Relaxed point defects in W3O8Zn3 (R3m)

Each is one defect in a periodic cell, named by the atoms that it adds and removes. Nearby atoms may have rearranged, and its site needn't be the most stable one. Unless it was free, the lattice is the bulk crystal's, which may come from another functional.

O in place of one Zn atom (O49W18Zn17, charge -2), loosely relaxed in r2SCAN:
84
Lattice="-2.8887 -8.3389 5.3732 -8.666 1.6678 5.3732 -8.666 -1.6678 -5.3732" pbc="T T T"
O -10.078 -2.399 -3.758
W -8.671 -3.526 -2.745
O -8.798 -1.777 -1.506
O -5.821 -1.532 -1.35
O -9.996 -4.287 -1.344
O -7.387 -4.272 -1.322
O -11.728 -1.55 -1.246
Zn -11.558 -3.388 -0.781
Zn -5.798 -3.335 -0.836
Zn -14.416 -5.068 0.139
Zn -8.69 -5.042 0.108
Zn -5.788 -0.101 0.08
Zn -11.801 0.002 0.176
O -10.596 -8.475 0.533
Zn -14.498 -1.675 0.502
Zn -8.708 -1.749 0.46
Zn -2.819 -1.61 0.528
Zn -11.545 -6.849 0.811
O -5.773 -3.347 1.122
O -8.311 -8.29 1.2
O -11.552 -3.388 1.153
O -15.84 -5.802 1.438
O -7.232 -5.758 1.421
O -2.897 -3.415 1.396
O -13.108 -5.842 1.508
O -9.961 -5.773 1.497
O -14.436 -3.441 1.461
O -8.658 -3.437 1.5
O -10.181 -0.855 1.498
O -7.179 -0.884 1.453
O -12.94 -0.848 1.535
O -4.419 -0.822 1.47
O -15.856 -0.839 1.619
W -9.879 -8.952 2.371
O -11.733 -7.963 2.497
W -18.58 -4.056 2.578
W -16.113 -4.057 2.609
W -12.808 -4.103 2.634
W -10.305 -4.102 2.648
W -7.001 -4.081 2.624
W -4.518 -4.082 2.589
W -5.764 -1.933 2.627
W -15.796 -9.058 2.661
W -7.338 -9.043 2.744
W -14.58 -6.936 2.726
W -8.507 -6.886 2.68
W -11.553 -1.946 2.651
W -13.283 -9.114 2.802
O -2.885 -5.055 3.531
O -5.855 -0.041 3.741
O -4.236 -7.54 3.766
O -14.501 -5.006 3.761
O -8.629 -4.997 3.772
O -11.489 -0.066 3.812
O -8.639 0.041 3.806
O -9.854 -7.59 4.011
O -5.742 -4.888 4.041
O -17.36 -4.846 4.034
O -15.974 -7.588 4.115
O -11.567 -4.91 4.069
O -12.876 -2.632 4.072
O -10.238 -2.627 4.079
O -7.056 -2.622 4.073
O -4.466 -2.639 4.058
O -7.279 -7.602 4.221
O -13.411 -7.565 4.266
Zn -11.603 -6.846 4.336
Zn -8.645 -1.691 4.578
Zn -5.664 -6.697 4.694
Zn -17.632 -6.629 4.744
Zn -11.566 -3.348 5.471
Zn -14.479 -5.051 5.789
Zn -8.642 -5.034 5.813
O -11.596 -6.766 6.398
O -8.658 -1.631 6.485
O -5.768 -6.678 6.615
O -8.715 -6.808 6.736
O -10.18 -4.158 6.739
O -12.965 -4.166 6.772
O -14.386 -6.749 6.886
W -11.571 -5.243 7.837
W -12.828 -7.456 7.929
W -10.306 -7.48 7.866
O -10.086 -5.88 8.906

O in place of one Zn atom (O49W18Zn17, charge -4), loosely relaxed in r2SCAN:
84
Lattice="-2.8887 -8.3389 5.3732 -8.666 1.6678 5.3732 -8.666 -1.6678 -5.3732" pbc="T T T"
O -10.198 -2.748 -2.945
W -8.522 -3.577 -2.567
O -11.66 -1.444 -1.473
O -8.348 -1.821 -1.418
O -5.687 -1.515 -1.338
O -7.217 -4.357 -1.214
O -9.869 -4.404 -1.124
Zn -11.41 -3.273 -0.962
Zn -5.695 -3.312 -0.767
Zn -11.472 -0.043 0.03
Zn -14.367 -5.007 0.128
Zn -5.747 -0.029 0.113
Zn -8.588 -5.1 0.208
Zn -11.545 -6.769 0.488
Zn -8.586 -1.714 0.494
Zn -14.502 -1.647 0.479
O -2.037 0.074 0.473
Zn -2.773 -1.611 0.794
O -8.718 -8.338 1.132
O -11.502 -3.346 1.074
O -5.75 -3.328 1.172
O -15.806 -5.689 1.37
O -12.919 -0.813 1.373
O -10.145 -0.84 1.362
O -13.045 -5.785 1.482
O -10.045 -5.824 1.498
O -7.23 -5.81 1.509
O -14.407 -3.394 1.471
O -8.609 -3.444 1.495
O -2.832 -3.403 1.506
O -7.131 -0.835 1.488
O -4.5 -0.775 1.516
O -11.583 -8.374 1.612
O -15.93 -0.865 1.626
W -13.45 -9.11 2.231
W -11.515 -1.886 2.55
W -7.406 -9.067 2.563
W -15.86 -8.901 2.626
W -8.659 -6.932 2.634
W -4.496 -4.057 2.649
W -12.758 -4.037 2.601
W -10.269 -4.048 2.601
W -9.934 -9.103 2.652
W -14.535 -6.807 2.686
W -18.486 -4.088 2.717
W -16.023 -4.105 2.673
W -6.977 -4.071 2.672
W -5.769 -1.893 2.667
O -11.547 -0.005 3.522
O -4.298 -7.405 3.638
O -2.857 -5.019 3.746
O -14.339 -4.951 3.797
O -8.637 -5.011 3.753
O -5.841 0.007 3.789
O -13.139 -7.641 3.949
O -7.353 -7.612 4.036
O -11.508 -4.825 4.036
O -12.791 -2.547 4.03
O -10.196 -2.549 4.012
O -8.749 0.175 3.981
O -9.943 -7.615 4.067
O -5.722 -4.865 4.09
O -7.074 -2.586 4.106
O -4.416 -2.565 4.081
O -15.753 -7.541 4.184
O -17.24 -4.908 4.153
Zn -11.59 -6.71 4.429
Zn -17.423 -6.744 4.585
Zn -8.646 -1.57 4.645
Zn -5.72 -6.815 4.66
Zn -11.479 -3.253 5.467
Zn -14.402 -4.984 5.844
Zn -8.617 -4.966 5.809
O -11.51 -6.701 6.378
O -6.094 -6.324 6.503
O -8.633 -1.635 6.6
O -14.446 -6.753 6.705
O -8.757 -6.722 6.737
O -12.892 -4.053 6.736
O -10.114 -4.07 6.772
W -12.788 -7.379 7.875
W -11.511 -5.218 7.85
W -10.359 -7.396 7.957
O -10.299 -5.877 9.311

O in place of one Zn atom (O49W18Zn17, charge -3, atomic moments summing to 0.9 μB), loosely relaxed in r2SCAN:
84
Lattice="-2.8887 -8.3389 5.3732 -8.666 1.6678 5.3732 -8.666 -1.6678 -5.3732" pbc="T T T"
O -10.188 -2.739 -2.963
W -8.522 -3.564 -2.566
O -11.651 -1.45 -1.483
O -8.347 -1.814 -1.415
O -5.686 -1.515 -1.337
O -7.222 -4.353 -1.211
O -9.869 -4.394 -1.125
Zn -11.411 -3.272 -0.947
Zn -5.701 -3.31 -0.762
Zn -11.475 -0.054 0.023
Zn -14.369 -5.008 0.132
Zn -5.741 -0.034 0.109
Zn -8.587 -5.088 0.211
O -2.016 0.078 0.445
Zn -11.539 -6.737 0.513
Zn -14.499 -1.651 0.497
Zn -8.589 -1.73 0.49
Zn -2.769 -1.599 0.799
O -8.718 -8.341 1.137
O -11.502 -3.338 1.084
O -5.747 -3.325 1.181
O -15.81 -5.689 1.374
O -12.91 -0.808 1.371
O -10.134 -0.824 1.376
O -13.045 -5.778 1.488
O -10.037 -5.814 1.507
O -7.228 -5.811 1.514
O -14.407 -3.398 1.483
O -8.61 -3.443 1.507
O -2.831 -3.402 1.508
O -7.153 -0.825 1.501
O -4.51 -0.772 1.512
O -11.576 -8.367 1.597
O -15.933 -0.857 1.621
W -13.436 -9.107 2.217
W -9.935 -9.101 2.65
W -7.409 -9.066 2.565
W -15.857 -8.911 2.62
W -8.661 -6.938 2.64
W -12.755 -4.035 2.606
W -10.274 -4.044 2.61
W -11.519 -1.885 2.559
W -14.529 -6.819 2.681
W -18.482 -4.08 2.726
W -16.03 -4.101 2.678
W -6.982 -4.074 2.676
W -4.494 -4.052 2.654
W -5.766 -1.889 2.672
O -11.538 0.001 3.518
O -4.33 -7.416 3.566
O -2.856 -5.039 3.746
O -14.34 -4.955 3.797
O -8.639 -5.012 3.764
O -5.855 0.015 3.784
O -13.131 -7.653 3.947
O -8.746 0.103 3.868
O -7.352 -7.613 4.041
O -11.508 -4.823 4.048
O -12.794 -2.545 4.035
O -10.201 -2.548 4.025
O -9.944 -7.616 4.077
O -5.719 -4.872 4.083
O -7.07 -2.589 4.107
O -4.416 -2.565 4.089
O -15.753 -7.55 4.179
O -17.246 -4.905 4.163
Zn -11.591 -6.71 4.426
Zn -17.406 -6.733 4.606
Zn -5.722 -6.813 4.659
Zn -8.646 -1.601 4.672
Zn -11.486 -3.246 5.472
Zn -14.412 -4.973 5.83
Zn -8.616 -4.964 5.813
O -11.525 -6.686 6.391
O -6.093 -6.33 6.504
O -8.639 -1.628 6.608
O -14.431 -6.747 6.711
O -8.779 -6.715 6.759
O -12.888 -4.067 6.753
O -10.133 -4.093 6.801
W -12.814 -7.393 7.862
W -10.346 -7.408 7.935
W -11.516 -5.206 7.859
O -10.247 -5.872 9.218

O in place of one W atom (O49W17Zn18, charge -2), loosely relaxed in r2SCAN:
84
Lattice="-2.8887 -8.3389 5.3732 -8.666 1.6678 5.3732 -8.666 -1.6678 -5.3732" pbc="T T T"
Zn -8.645 -1.697 -5.232
O -10.028 -2.513 -3.885
W -8.65 -3.586 -2.71
O -8.786 -1.738 -1.584
O -9.947 -4.298 -1.283
O -7.33 -4.281 -1.281
O -11.647 -1.523 -1.26
O -6.231 -1.487 -1.235
Zn -5.757 -3.252 -0.821
Zn -11.519 -3.337 -0.727
Zn -5.705 -0.043 0.033
Zn -14.357 -5.064 0.158
Zn -8.631 -5.019 0.167
Zn -11.723 0.082 0.268
Zn -2.824 -1.699 0.406
Zn -14.393 -1.733 0.487
Zn -8.62 -1.67 0.471
Zn -11.39 -6.771 0.582
O -9.633 -7.791 0.862
O -5.727 -3.366 1.15
O -11.488 -3.406 1.189
O -12.825 -1.087 1.351
O -4.38 -0.819 1.42
O -12.981 -5.877 1.518
O -7.245 -5.866 1.495
O -15.785 -5.821 1.464
O -14.402 -3.482 1.481
O -8.611 -3.407 1.494
O -2.847 -3.41 1.51
O -15.883 -0.794 1.492
O -10.098 -0.828 1.525
O -7.108 -0.801 1.457
O -11.67 -8.549 1.654
O -9.978 -5.657 1.665
O -8.018 -8.732 2.104
W -15.731 -9.088 2.636
W -9.909 -9.049 2.586
W -14.442 -6.941 2.647
W -8.665 -6.926 2.59
W -16.038 -4.074 2.648
W -4.484 -4.073 2.65
W -11.553 -1.854 2.629
W -5.734 -1.909 2.626
W -13.264 -9.142 2.701
W -18.54 -4.094 2.652
W -12.743 -4.066 2.669
W -6.991 -4.059 2.652
W -10.271 -3.992 2.731
O -10.158 -7.476 3.811
O -14.408 -5.031 3.767
O -2.842 -5.023 3.765
O -8.637 -4.888 3.79
O -11.338 -0.093 3.819
O -5.774 -0.044 3.753
O -4.179 -7.588 4.048
O -13.202 -7.658 4.11
O -15.795 -7.588 4.064
O -7.576 -7.233 4.119
O -17.264 -4.861 4.058
O -5.727 -4.864 4.08
O -7.021 -2.589 4.079
O -4.432 -2.596 4.071
O -12.87 -2.546 4.055
O -8.594 0.152 4.082
O -11.535 -4.803 4.166
O -10.232 -2.547 4.151
Zn -5.811 -6.745 4.558
Zn -11.679 -6.65 4.62
Zn -8.621 -1.668 4.59
Zn -17.295 -6.696 4.766
Zn -11.53 -3.29 5.538
Zn -8.624 -5.042 5.821
Zn -14.37 -5.018 5.865
O -11.464 -6.675 6.525
O -5.776 -6.719 6.534
O -8.618 -1.684 6.543
O -14.125 -6.706 6.722
O -8.673 -6.791 6.796
O -12.872 -4.119 6.863
O -10.119 -4.147 6.865
W -12.801 -7.402 7.988
W -10.275 -7.415 8.011
W -11.495 -5.248 8.017
O -10.2 -5.961 9.432

O in place of one W atom (O49W17Zn18, charge -4), loosely relaxed in r2SCAN:
84
Lattice="-2.8887 -8.3389 5.3732 -8.666 1.6678 5.3732 -8.666 -1.6678 -5.3732" pbc="T T T"
Zn -8.67 -1.676 -5.193
O -10.03 -2.508 -3.907
W -8.641 -3.589 -2.762
O -8.694 -1.685 -1.633
O -9.967 -4.274 -1.334
O -7.342 -4.291 -1.339
O -11.519 -1.519 -1.316
O -5.952 -1.465 -1.322
Zn -5.776 -3.279 -0.867
Zn -11.557 -3.341 -0.813
Zn -14.481 -5.069 0.095
Zn -8.693 -5.005 0.094
Zn -5.775 -0.094 0.09
Zn -11.664 0 0.167
Zn -2.838 -1.711 0.379
Zn -8.64 -1.628 0.433
Zn -11.537 -6.677 0.484
Zn -14.415 -1.678 0.52
O -11.58 -3.381 1.1
O -5.745 -3.325 1.11
O -8.674 -8.352 1.279
O -15.862 -5.848 1.407
O -13.08 -5.831 1.39
O -7.377 -5.642 1.389
O -14.475 -3.46 1.401
O -8.685 -3.361 1.409
O -12.845 -0.975 1.36
O -4.366 -0.831 1.433
O -11.535 -8.401 1.492
O -10.025 -5.828 1.47
O -2.878 -3.435 1.464
O -10.08 -0.865 1.53
O -15.907 -0.795 1.513
O -7.107 -0.773 1.461
W -15.673 -9.101 2.638
W -13.197 -9.083 2.599
W -14.45 -6.933 2.568
W -18.565 -4.093 2.609
W -16.076 -4.102 2.59
W -12.816 -4.07 2.593
W -4.534 -4.074 2.625
W -10.342 -4.043 2.598
W -7.048 -4.016 2.58
W -11.573 -1.873 2.591
W -5.749 -1.897 2.616
W -9.89 -8.956 2.659
O -6.842 -7.607 2.849
W -8.66 -6.872 2.756
O -14.455 -5.046 3.546
O -8.729 -4.821 3.624
O -2.876 -5 3.779
O -11.289 -0.152 3.811
O -5.724 -0.061 3.812
O -10.264 -7.499 3.931
O -15.75 -7.594 4.034
O -13.164 -7.635 3.984
O -17.324 -4.884 4.049
O -5.816 -4.876 4.016
O -12.881 -2.577 4.029
O -7.075 -2.566 4.042
O -4.193 -7.603 4.098
O -11.589 -4.836 4.07
O -10.271 -2.633 4.063
O -4.472 -2.616 4.057
O -18.882 -7.584 4.184
O -8.585 0.148 4.182
Zn -6.023 -6.861 4.452
Zn -8.71 -1.701 4.547
O -8.02 -6.816 4.715
Zn -17.271 -6.674 4.749
Zn -11.791 -6.611 4.749
Zn -11.577 -3.373 5.492
Zn -8.644 -5.214 5.797
O -13.795 -6.829 6.403
O -5.785 -6.738 6.471
O -8.665 -1.695 6.496
O -11.328 -6.659 6.601
Zn -14.573 -5.178 6.64
O -10.146 -4.167 6.839
O -12.876 -4.131 6.898
O -8.672 -6.742 7.127
W -12.741 -7.418 8.002
W -10.249 -7.407 8.13
W -11.495 -5.253 8.078

O in place of one W atom (O49W17Zn18, charge -3, atomic moments summing to 1 μB), loosely relaxed in r2SCAN:
84
Lattice="-2.8887 -8.3389 5.3732 -8.666 1.6678 5.3732 -8.666 -1.6678 -5.3732" pbc="T T T"
Zn -8.636 -1.684 -5.218
O -10.032 -2.51 -3.88
W -8.649 -3.59 -2.714
O -8.79 -1.741 -1.58
O -9.947 -4.296 -1.279
O -7.333 -4.284 -1.28
O -11.648 -1.525 -1.254
O -6.215 -1.498 -1.23
Zn -5.753 -3.261 -0.836
Zn -11.518 -3.338 -0.724
Zn -5.726 -0.036 0.029
Zn -14.359 -5.066 0.158
Zn -8.634 -5.029 0.17
Zn -11.725 0.081 0.276
Zn -2.828 -1.694 0.408
Zn -14.402 -1.729 0.493
Zn -8.623 -1.67 0.474
Zn -11.387 -6.771 0.589
O -9.64 -7.789 0.838
O -5.727 -3.369 1.139
O -11.489 -3.402 1.194
O -12.834 -1.086 1.352
O -4.385 -0.82 1.419
O -12.987 -5.878 1.509
O -7.239 -5.851 1.482
O -15.788 -5.823 1.461
O -14.406 -3.484 1.476
O -8.608 -3.409 1.492
O -2.847 -3.404 1.51
O -15.894 -0.807 1.484
O -10.108 -0.823 1.504
O -7.106 -0.812 1.462
O -9.984 -5.649 1.644
O -11.678 -8.539 1.663
O -8.014 -8.73 2.072
W -15.724 -9.085 2.633
W -9.893 -9.034 2.592
W -14.447 -6.949 2.646
W -8.67 -6.944 2.593
W -18.53 -4.085 2.645
W -16.047 -4.071 2.64
W -6.984 -4.06 2.647
W -4.491 -4.069 2.645
W -11.55 -1.85 2.631
W -5.739 -1.92 2.621
W -13.269 -9.137 2.703
W -12.745 -4.067 2.672
W -10.268 -3.999 2.732
O -14.416 -5.032 3.761
O -2.842 -5.012 3.757
O -8.631 -4.891 3.789
O -11.333 -0.093 3.825
O -5.771 -0.049 3.75
O -10.137 -7.492 3.881
O -13.205 -7.657 4.113
O -15.795 -7.593 4.074
O -4.165 -7.59 4.071
O -7.564 -7.243 4.134
O -17.264 -4.86 4.057
O -5.725 -4.865 4.08
O -12.86 -2.552 4.07
O -7.024 -2.592 4.081
O -4.433 -2.595 4.075
O -8.594 0.162 4.099
O -11.536 -4.803 4.168
O -10.233 -2.55 4.158
Zn -5.806 -6.752 4.549
Zn -11.679 -6.65 4.617
Zn -8.623 -1.662 4.578
Zn -17.296 -6.698 4.758
Zn -11.525 -3.291 5.541
Zn -8.626 -5.049 5.819
Zn -14.373 -5.013 5.868
O -11.465 -6.671 6.525
O -5.774 -6.718 6.53
O -8.618 -1.679 6.53
O -14.124 -6.701 6.71
O -8.664 -6.793 6.795
O -12.872 -4.109 6.86
O -10.117 -4.138 6.851
W -12.796 -7.397 7.991
W -10.279 -7.41 8.014
W -11.494 -5.25 8.02
O -10.206 -5.967 9.447

O in place of one W atom (O49W17Zn18, charge -5, atomic moments summing to 0.9 μB), loosely relaxed in r2SCAN:
84
Lattice="-2.8887 -8.3389 5.3732 -8.666 1.6678 5.3732 -8.666 -1.6678 -5.3732" pbc="T T T"
Zn -8.672 -1.678 -5.197
O -10.052 -2.522 -3.908
W -8.653 -3.596 -2.761
O -8.723 -1.716 -1.622
O -9.973 -4.291 -1.328
O -7.35 -4.304 -1.34
O -11.517 -1.518 -1.316
O -6.011 -1.492 -1.23
Zn -5.782 -3.286 -0.864
Zn -11.544 -3.335 -0.808
Zn -14.468 -5.064 0.103
Zn -8.696 -5.022 0.104
Zn -5.811 -0.074 0.069
Zn -11.653 -0.003 0.16
Zn -2.86 -1.709 0.368
Zn -8.616 -1.643 0.427
Zn -11.525 -6.682 0.478
Zn -14.429 -1.663 0.533
O -11.578 -3.377 1.106
O -5.74 -3.333 1.116
O -8.715 -8.259 1.246
O -12.842 -0.974 1.349
O -11.587 -8.413 1.413
O -15.855 -5.845 1.406
O -13.073 -5.826 1.394
O -7.361 -5.636 1.393
O -14.474 -3.452 1.404
O -8.68 -3.368 1.423
O -2.881 -3.435 1.449
O -4.372 -0.826 1.433
O -10.04 -5.807 1.484
O -10.073 -0.866 1.522
O -15.937 -0.821 1.51
O -7.114 -0.777 1.497
W -15.669 -9.102 2.636
W -13.193 -9.082 2.584
W -14.448 -6.938 2.564
W -18.569 -4.096 2.602
W -16.086 -4.101 2.585
W -12.822 -4.068 2.593
W -4.53 -4.072 2.627
W -10.331 -4.045 2.605
W -7.036 -4.013 2.592
W -11.568 -1.867 2.592
W -5.74 -1.898 2.622
W -9.931 -8.956 2.675
O -6.833 -7.63 2.846
W -8.661 -6.885 2.767
O -14.457 -5.047 3.539
O -8.722 -4.809 3.643
O -2.876 -5.003 3.759
O -11.286 -0.149 3.799
O -5.723 -0.057 3.818
O -15.748 -7.593 4.034
O -13.151 -7.634 3.974
O -10.212 -7.478 4.017
O -17.327 -4.882 4.04
O -5.8 -4.868 4.027
O -12.882 -2.579 4.027
O -4.187 -7.611 4.089
O -11.592 -4.828 4.063
O -10.272 -2.624 4.062
O -7.062 -2.559 4.057
O -4.459 -2.613 4.064
O -18.877 -7.59 4.173
O -8.587 0.145 4.181
Zn -6.005 -6.864 4.435
Zn -8.705 -1.704 4.541
O -7.966 -6.796 4.735
Zn -11.776 -6.61 4.736
Zn -17.276 -6.669 4.752
Zn -11.576 -3.371 5.488
Zn -8.629 -5.212 5.787
O -13.771 -6.828 6.376
O -5.785 -6.736 6.463
O -8.669 -1.699 6.486
O -11.326 -6.66 6.593
Zn -14.582 -5.199 6.651
O -10.145 -4.171 6.824
O -12.876 -4.133 6.893
O -8.671 -6.736 7.122
W -12.729 -7.418 7.995
W -10.248 -7.407 8.127
W -11.491 -5.256 8.07
